Relaxed structures: amorphous Si73Li22Zn5 oxide

A learned potential made each cell by melting and quenching, and DFT then relaxed it at 0 K.

A cell of the glass, with its volume free (Li8O62Si28Zn2), relaxed in r2SCAN+rVV10:
100
Lattice="11.1905 0 0 0 11.1905 0 0 0 11.1905" pbc="T T T"
Si 1.683 9.694 0.091
O 0.548 4.159 0.322
O 5.859 5.162 0.302
O 7.184 7.545 0.349
Si 0.499 2.515 0.407
O 6.266 11.144 0.449
Si 8.765 7.799 0.477
O 2.921 8.785 0.648
Zn 3.988 4.627 0.759
Si 6.248 6.454 1.128
O 8.39 1.298 1.168
O 9.115 9.223 1.195
O 1.324 10.756 1.232
O 4.85 7.299 1.257
O 9.354 6.648 1.498
Li 4.357 1.022 1.627
Si 7.021 0.609 1.717
O 0.463 1.921 1.934
Si 3.743 8.239 1.95
Li 10.845 5.366 2.241
Si 1.507 0.716 2.419
O 6.015 1.603 2.48
O 6.985 6.121 2.547
O 3.432 4.655 2.576
O 7.372 10.52 2.641
O 2.933 1.341 2.688
O 4.457 9.504 2.717
Si 8.635 9.529 2.717
O 2.744 7.348 2.819
Si 8.511 6.534 2.975
Si 2.575 5.783 3.368
O 1.028 5.458 3.491
O 8.415 8.121 3.471
O 9.692 10.467 3.525
Li 3.408 3.053 3.69
O 9.361 5.548 3.837
O 0.969 11.125 3.771
Li 8.99 1.164 4.164
Zn 6.021 2.234 4.295
O 5.136 7.715 4.336
Si 4.923 9.315 4.286
Si 10.892 10.614 4.59
Li 10.924 5.509 4.732
O 3.289 5.878 4.861
O 6.288 9.91 4.931
O 7.433 1.134 5.056
O 3.697 10.005 5.112
O 4.82 3.273 5.234
Si 4.618 6.62 5.402
O 10.361 0.677 5.542
O 10.955 9.288 5.525
O 5.775 5.615 5.849
Si 6.659 11.184 5.876
O 5.194 0.64 6.242
O 2.499 0.955 6.176
Si 3.746 11.107 6.296
Si 5.399 4.137 6.524
O 1.974 3.57 6.66
O 4.146 7.558 6.66
O 1.764 8.789 6.949
Si 0.201 9.171 7.105
Si 10.419 0.846 7.185
O 7.482 10.68 7.214
Si 1.965 2.056 7.254
O 6.584 3.522 7.348
O 2.008 6.195 7.421
Si 2.764 7.613 7.448
O 0.394 1.858 7.6
O 4.149 4.587 7.571
O 8.99 1.424 7.732
Si 2.556 4.683 7.705
O 3.69 10.384 7.724
O 10.901 10.585 7.744
O 10.841 8.067 8.143
Li 8.063 3.303 8.289
Si 7.825 0.466 8.502
O 2.951 1.906 8.524
O 6.295 0.749 9.039
O 3.193 8.069 8.977
O 1.856 4.329 9.145
Si 3.525 9.678 9.131
Si 10.895 7.727 9.738
O 8.635 0.189 9.894
O 0.279 6.248 9.943
O 4.956 9.763 9.882
O 2.278 10.345 9.911
Si 3.254 2.151 10.108
O 7.922 2.737 10.098
O 9.356 7.742 10.189
Si 5.482 0.067 10.26
Li 6.163 3.711 10.268
O 4.171 3.381 10.491
Si 1.367 5.17 10.47
O 4.148 0.883 10.662
Li 3.728 7.213 10.675
O 0.481 8.757 10.734
Si 8.813 1.619 10.79
O 10.401 1.966 10.809
O 1.853 1.999 10.9
O 2.61 5.858 11.168

A cell of the glass, with its volume free (Li8O60Si27Zn2), relaxed in r2SCAN+rVV10:
97
Lattice="10.9776 0 0 0 10.9776 0 0 0 10.9776" pbc="T T T"
O 9.021 0.444 0.077
O 3.233 10.914 0.184
Li 6.729 5.544 1.117
Si 2.286 7.037 1.133
O 2.122 8.659 1.084
O 0.44 0.803 1.163
O 4.594 2.781 1.199
O 6.377 7.427 1.235
Li 8.198 8.357 1.423
Si 3.175 9.899 1.404
Si 9.889 0.587 1.454
Li 2.226 1.38 1.451
O 1.012 6.344 1.841
O 3.743 6.739 1.76
O 4.57 9.206 1.908
Si 5.055 7.665 2.126
O 9.1 1.804 2.21
O 9.487 10.17 2.262
Si 5.23 3.095 2.635
O 5.748 4.68 2.622
O 2.666 10.807 2.695
O 6.498 2.11 2.882
O 9.656 7.085 2.886
Si 10.96 6.123 3.051
O 10.413 4.617 3.21
Si 8.001 1.85 3.395
O 7.79 8.677 3.525
O 5.278 7.153 3.671
Si 8.829 9.961 3.744
Si 5.958 5.698 3.901
O 7.543 5.966 3.87
O 4.26 2.988 3.975
Si 8.478 7.263 4.034
O 8.062 0.375 4.118
Si 2.287 10.454 4.228
O 8.404 3.119 4.331
O 2.114 8.84 4.288
O 10.87 2.382 4.407
O 0.783 6.504 4.415
Si 9.923 3.702 4.483
O 0.903 0.123 4.689
O 9.909 9.392 4.768
O 3.445 0.039 5.222
O 5.396 4.957 5.199
Si 1.428 7.741 5.254
Si 0.172 1.273 5.53
Si 4.512 3.622 5.474
O 8.943 7.229 5.562
O 10.217 4.482 5.839
Li 1.183 5.068 5.91
O 2.664 6.908 5.946
O 3.125 4.012 6.243
O 0.393 8.308 6.332
Si 9.678 8.513 6.309
O 9.84 0.86 6.377
O 5.318 2.702 6.498
O 1.154 1.881 6.647
O 8.442 9.639 6.648
O 4.057 9.009 6.678
Si 3.731 10.57 6.76
O 7.327 1.208 6.91
Si 3.711 7.505 7.024
Si 8.556 0.191 7.105
O 5.124 6.713 7.164
O 4.994 0.279 7.44
Si 5.897 1.626 7.557
Zn 10.317 4.124 7.683
O 2.443 10.837 7.705
Si 2.621 3.9 7.833
O 1.174 4.56 7.816
O 9.613 7.882 7.918
Si 1.676 1.26 8.074
O 2.809 2.4 8.425
O 6.919 5.143 8.401
Si 6.038 6.49 8.477
O 2.953 7.4 8.451
O 8.746 0.119 8.717
O 3.582 4.786 8.809
O 7.039 7.741 8.766
O 9.114 3.638 9.014
O 5.854 2.013 9.107
O 0.578 1.078 9.176
Si 8.653 7.66 9.154
Si 3.421 6.246 9.481
Li 9.82 1.684 9.572
Si 8.057 4.731 9.554
O 5.013 6.594 9.793
O 8.818 6.188 9.863
Li 4.972 0.299 10.109
Si 8.171 10.423 10.095
O 8.776 8.853 10.299
O 6.611 10.303 10.341
Li 6.118 8.463 10.535
Li 1.246 0.059 10.583
Zn 5.73 3.04 10.66
O 2.366 6.304 10.672
O 7.203 4.268 10.844

A cell of the glass, with its volume free (Li8O60Si27Zn2), relaxed in r2SCAN+rVV10:
97
Lattice="11.1651 0 0 0 11.1651 0 0 0 11.1651" pbc="T T T"
Si 8.345 9.506 0.144
Si 3.154 1.515 0.177
O 4.43 4.791 0.323
O 2.804 6.944 0.316
Zn 6.339 4.177 0.421
O 7.63 10.94 0.379
O 7.601 5.755 0.482
Si 9.922 2.292 0.77
Li 9.78 5.945 0.868
Si 6.698 6.99 0.911
O 9.737 9.57 0.939
O 3.79 0.234 1.039
O 7.428 8.438 0.957
Li 1.222 3.957 1.144
O 0.592 5.676 1.095
O 0.773 8.357 1.128
O 2.716 2.623 1.238
Si 1.509 6.942 1.284
O 0.813 10.907 1.331
O 8.622 1.861 1.702
Si 7.632 0.555 1.818
O 11.003 2.827 1.809
Si 11.128 9.559 1.784
Li 4.087 3.766 1.859
O 6.096 1.039 2.058
O 5.934 3.949 2.34
Si 4.649 0.436 2.37
Li 1.37 1.736 2.373
O 9.5 7.053 2.408
O 6.141 6.702 2.497
O 2.184 7.194 2.8
Li 8.862 8.828 2.933
O 8.164 10.811 3.039
Si 6.439 5.179 3.184
Li 4.753 8.274 3.179
Li 9.734 3.228 3.305
O 10.768 9.701 3.338
O 3.805 1.286 3.534
O 8.035 5.073 3.53
O 4.82 10.322 3.492
Si 9.195 6.23 3.698
Zn 9.843 0.14 3.823
O 2.025 4.829 3.94
O 10.414 5.217 4.199
Si 2.378 6.453 4.184
O 10.402 1.817 4.484
O 5.617 5.2 4.605
O 3.83 7.078 4.647
Si 4.372 0.266 4.714
O 8.671 7.349 4.816
Si 0.671 4.991 4.931
O 5.596 1.049 5.402
O 1.266 6.477 5.43
Si 5.01 6.353 5.529
O 1.458 1.327 5.839
Si 0.062 2.141 5.838
O 3.358 10.783 5.766
O 0.474 3.734 5.902
O 6.183 7.413 5.896
Si 7.799 7.179 6.178
O 6.728 3.313 6.5
O 8.025 5.626 6.548
O 7.903 1.014 6.553
Si 6.455 1.706 6.605
Si 2.255 0.287 6.801
O 4.178 5.775 6.796
O 10.379 1.753 7.153
O 8.246 8.187 7.33
O 1.224 10.396 7.399
Si 7.389 4.463 7.453
Si 9.092 0.914 7.663
O 9.403 10.518 7.724
O 3.067 1.116 7.92
O 5.655 1.438 7.983
Li 2.754 6.978 7.983
O 4.033 3.535 8.174
Si 4.598 5.031 8.209
O 10.73 8.412 8.247
O 6.193 5.134 8.33
Si 9.242 9.028 8.301
O 8.539 3.948 8.432
Si 4.256 1.974 8.6
Si 0.946 9.273 8.597
O 2.196 8.381 8.791
O 8.613 1.472 9.08
O 3.87 6.012 9.262
Si 8.303 2.946 9.71
O 8.544 9.075 9.769
O 0.408 10.145 9.887
O 4.236 1.873 10.199
O 6.839 2.968 10.286
O 1.861 1.042 10.498
O 9.417 3.383 10.838
Si 0.585 0.174 10.917
Si 4.105 6.225 10.895
O 10.414 1.06 11.006
O 5.369 7.231 11.156

A cell of the glass, with its volume free (Li8O60Si27Zn2), relaxed in r2SCAN+rVV10:
97
Lattice="10.871 0 0 0 10.871 0 0 0 10.871" pbc="T T T"
O 2.62 6.775 0.019
Si 0.59 0.319 0.077
Si 4.012 5.885 0.096
O 8.63 2.315 0.345
O 5.293 6.887 0.27
O 6.116 2.628 0.614
Si 7.519 3.44 0.746
Si 3.129 1.562 0.794
O 0.279 5.825 0.842
O 8.402 9.791 1.024
O 3.865 4.798 1.227
Si 4.063 9.752 1.377
O 4.093 0.536 1.57
O 0.219 0.714 1.62
O 7.436 7.389 1.554
O 2.143 2.464 1.708
Si 5.813 7.516 1.718
O 5.518 9.113 1.811
O 10.459 3.311 2.039
O 9.969 7.954 1.959
Si 8.461 8.537 2.077
Si 10.648 6.517 2.213
Si 0.664 2.139 2.318
O 7.811 3.799 2.292
O 2.936 9.093 2.271
Zn 4.994 4.751 2.689
Si 9.269 3.987 2.932
O 5.118 6.703 2.909
O 9.602 5.572 2.994
Li 3.163 7.345 2.958
O 1.047 6.721 3.207
O 8.074 8.812 3.635
O 5.433 3.406 3.827
O 0.773 2.101 3.919
Li 2.69 9.631 4.166
O 9.241 3.334 4.378
Si 1.189 6.341 4.789
O 1.068 4.723 4.922
O 2.721 6.895 4.982
Si 1.097 3.092 5.162
Si 8.008 8.46 5.227
Si 5.419 3.852 5.334
O 1.182 9.671 5.432
O 2.578 2.644 5.537
O 4.099 9.729 5.496
O 4.277 4.964 5.625
O 8.004 6.883 5.573
O 0.2 7.185 5.763
O 9.352 9.198 5.842
O 6.788 4.524 5.872
Si 9.238 3.084 5.975
O 6.771 9.241 5.959
Si 3.755 6.377 6.137
Si 0.085 8.809 6.149
Li 8.532 0.101 6.274
O 5.025 2.582 6.32
O 10.858 2.801 6.338
O 8.257 1.899 6.355
O 4.947 7.395 6.437
Si 5.163 9.036 6.418
Li 2.633 10.375 6.5
O 9.151 4.623 6.62
Si 7.802 5.597 6.559
Si 3.486 2.306 6.828
Li 6.604 2.038 7.28
O 2.787 6.061 7.418
O 3.183 0.938 7.534
O 0.152 9.076 7.778
O 2.968 3.422 7.944
O 5.014 9.485 7.997
Li 10.526 4.029 8.105
O 7.433 5.941 8.075
Si 2.887 4.898 8.546
O 9.085 2.958 8.734
O 6.038 2.954 8.83
Zn 7.521 4.19 8.908
Li 2.501 1.643 9.084
Si 10.639 8.681 9.289
O 1.471 4.92 9.417
O 4.158 5.233 9.477
O 0.36 7.218 9.527
O 9.039 8.635 9.542
Si 5.237 9.911 9.535
O 8.434 0.328 9.553
O 5.537 0.618 9.693
Si 9.187 1.783 9.809
O 10.766 1.388 9.941
Li 7.074 6.555 9.998
O 6.645 9.204 9.979
Si 5.423 2.189 10.081
Si 8.12 9.769 10.279
Si 1.184 6.197 10.435
O 0.32 9.699 10.432
O 3.829 2.404 10.459
O 4.071 9.508 10.588
O 2.154 0.628 10.721
O 7.548 4.781 10.746

A cell of the glass, with its volume free (Li8O60Si27Zn2), relaxed in r2SCAN+rVV10:
97
Lattice="10.9135 0 0 0 10.9135 0 0 0 10.9135" pbc="T T T"
Si 6.958 2.832 0.544
O 2.778 8.626 0.599
O 5.392 3.158 0.848
O 7.265 1.265 0.85
O 2.79 2.443 0.872
O 6.038 9.664 0.932
O 9.455 6.335 1.083
Si 8.675 0.564 1.185
Si 10.742 5.357 1.167
Li 6.765 5.522 1.337
O 1.225 10.701 1.268
O 7.864 8.205 1.517
O 9.673 1.767 1.656
O 1.07 6.231 1.689
Si 4.077 2.849 1.775
O 7.801 3.659 1.753
Si 2.306 9.663 1.763
O 10.403 4.187 2.243
Li 0.606 1.181 2.259
Si 8.944 7.307 2.296
Si 6.942 9.502 2.322
O 8.443 10.379 2.325
Si 9.189 3.137 2.442
O 3.602 10.272 2.501
O 3.725 4.214 2.581
O 3.334 6.796 2.761
O 4.387 1.768 2.925
Si 1.741 7.084 2.889
O 1.597 8.689 2.901
O 6.174 10.762 3.119
O 10.073 7.99 3.161
O 5.691 5.816 3.295
Si 4.646 0.221 3.375
Si 4.099 5.535 3.401
O 8.13 6.328 3.37
O 6.496 8.397 3.527
O 10.788 0.662 4.013
O 9.051 2.736 3.989
Si 6.722 6.881 3.996
Zn 10.451 9.695 3.976
O 1.267 6.47 4.342
Si 9.966 1.705 4.923
Li 10.216 6.876 4.913
O 4.375 0 4.964
O 3.647 5.492 4.969
Si 2.211 5.94 5.584
O 6.686 6.712 5.613
O 10.208 8.905 5.71
O 10.893 2.671 5.833
O 8.939 0.951 5.914
O 9.867 5.203 5.924
Li 8.092 4.657 6.055
O 1.556 4.65 6.286
O 5.876 9.109 6.316
Si 5.224 10.598 6.307
O 6.455 0.712 6.478
Si 10.908 4.156 6.493
O 2.299 7.139 6.669
Si 7.783 1.493 6.913
Si 6.659 7.813 6.869
O 7.618 3.084 6.984
O 8.227 8.034 7.216
Si 9.739 8.633 7.191
O 4.235 10.787 7.572
O 10.814 7.597 7.847
O 4.705 2.415 8.146
Si 1.472 7.334 8.066
O 10.798 3.942 8.155
O 5.951 7.281 8.186
Li 3.709 3.953 8.267
O 9.694 9.808 8.347
O 8.231 1.027 8.451
Zn 6.372 3.406 8.509
O 5.213 4.894 8.647
Si 4.311 1.008 8.741
O 1.539 5.94 8.861
O 2.184 8.458 8.977
Si 8.583 10.568 9.22
Si 0.917 4.537 9.275
Si 5.459 6.266 9.403
O 2.886 1.014 9.54
Li 9.604 2.699 9.505
O 2.23 3.596 9.484
O 7.274 9.649 9.56
O 4.623 9.197 9.726
O 5.468 0.638 9.871
O 3.974 6.756 9.958
O 7.562 3.264 10.059
Si 3.382 8.243 10.074
O 0.492 1.877 10.322
Si 2.048 2.165 10.327
Si 5.837 10.045 10.315
Li 0.391 0.029 10.555
O 0.056 4.703 10.636
O 6.504 6.309 10.606
Li 7.633 7.725 10.603
O 9.282 10.885 10.682

A cell of the glass, with its volume free (Li10O62Si28Zn), relaxed in r2SCAN+rVV10:
101
Lattice="10.991 0 0 0 10.991 0 0 0 10.991" pbc="T T T"
Si 4.317 3.092 0.013
O 3.228 7.208 0.032
O 6.426 0.303 0.08
O 4.113 4.701 0.07
Si 9.161 5.733 0.097
O 2.431 9.752 0.178
Li 1.658 0.41 0.284
Si 6.868 7.375 0.727
Si 5.75 9.98 0.677
O 10.795 9.165 0.8
Si 4.045 6.107 0.884
O 9.995 4.64 0.99
O 8.156 6.497 1.154
O 5.549 6.602 1.188
O 6.868 8.921 1.255
O 3.763 2.407 1.377
Li 3.13 9.298 1.851
O 4.695 10.329 1.878
O 8.988 0.869 2.044
O 0.585 0.247 2.223
Si 0.457 9.543 2.241
O 3.441 5.888 2.368
Si 10.597 4.428 2.453
O 1.016 5.157 2.591
O 10.794 2.827 2.695
Si 10.418 1.243 2.784
O 1.75 8.871 2.841
O 6.494 0.715 3.013
Si 4.005 2.61 2.969
O 5.441 3.329 3.062
Si 5.105 -0.001 3.314
Si 2.431 5.127 3.358
O 10.317 9.215 3.359
Si 8.087 0.817 3.48
O 2.872 3.576 3.601
O 9.649 5.047 3.642
O 8.357 7.498 3.628
O 4.001 1.145 3.679
O 7.114 5.028 3.867
O 7.855 2.454 3.978
Si 8.97 8.948 4.143
O 8.018 10.237 4.083
Si 6.608 3.506 4.16
Si 8.387 5.955 4.174
O 9.799 1.021 4.274
O 5.064 9.731 4.316
Li 9.558 3.122 4.563
Li 1.613 8.426 4.629
O 2.3 5.877 4.793
O 6.041 3.268 5.628
O 9.304 8.664 5.74
O 8.4 6.175 5.804
Si 5.477 9.284 5.813
O 6.721 8.252 5.88
Li 10.091 1.355 6.145
O 10.246 3.186 6.148
Si 2.628 5.353 6.339
O 4.165 4.912 6.359
Si 8.154 7.684 6.367
O 4.244 8.467 6.444
O 1.682 9.013 6.46
O 5.847 10.695 6.54
O 1.623 4.207 6.82
Si 5.26 3.837 6.952
Si 0.03 3.992 7.275
O 2.418 6.66 7.292
Si 2.856 8.239 7.251
O 4.319 2.567 7.43
Zn 0.36 9.757 7.602
O 10.593 0.461 7.668
O 10.404 5.369 7.771
O 6.275 4.461 7.979
Li 8.457 5.242 7.987
O 8.28 7.63 7.961
O 2.009 1.213 8.112
Si 5.908 10.971 8.139
Si 3.52 1.628 8.458
O 4.381 0.24 8.641
O 6.747 1.257 8.645
O 0.062 2.968 8.61
Li 0.408 6.67 8.551
Si 0.465 1.376 8.719
O 6.665 9.631 8.67
O 3.095 8.651 8.775
O 0.299 8.56 9.082
Si 7.673 8.508 9.188
Li 6.656 4.52 9.725
O 3.401 2.409 9.883
Li 9.578 3.303 9.93
O 8.464 4.934 9.923
O 8.9 9.158 10.036
O 6.909 7.41 10.088
O 0.276 0.928 10.232
Si 6.956 1.621 10.243
Si 10.375 8.483 10.385
Si 3.318 8.738 10.359
O 8.445 1.993 10.496
O 10.224 6.867 10.597
O 4.887 9.149 10.604
O 5.896 2.842 10.664
Li 9.554 0.606 10.987
